Relaxed point defects in CaAl6 (P42/mnm)

Each is one defect in a periodic cell, named by the atoms that it adds and removes. Nearby atoms may have rearranged, and its site needn't be the most stable one. Unless it was free, the lattice is the bulk crystal's, which may come from another functional.

One interstitial H atom (Al12Ca2H), relaxed in PBEsol with the lattice free:
15
Lattice="0 0 4.3039 7.8889 -0.0076 0 -0.0083 7.9844 0" pbc="T T T"
Al 2.809 0.77 2.125
Al 6.196 1.698 2.125
Al 0.733 2.717 2.125
Ca 3.925 3.986 2.125
Al 7.131 5.105 2.125
Al 1.713 6.284 2.125
H 0.068 6.976 2.125
Al 5.15 7.234 2.125
Al 4.676 1.231 4.277
Al 2.246 2.291 4.277
Al 6.65 3.228 4.277
Al 1.176 4.707 4.277
Al 5.614 5.681 4.277
Al 3.203 6.826 4.277
Ca -0.006 7.956 4.277
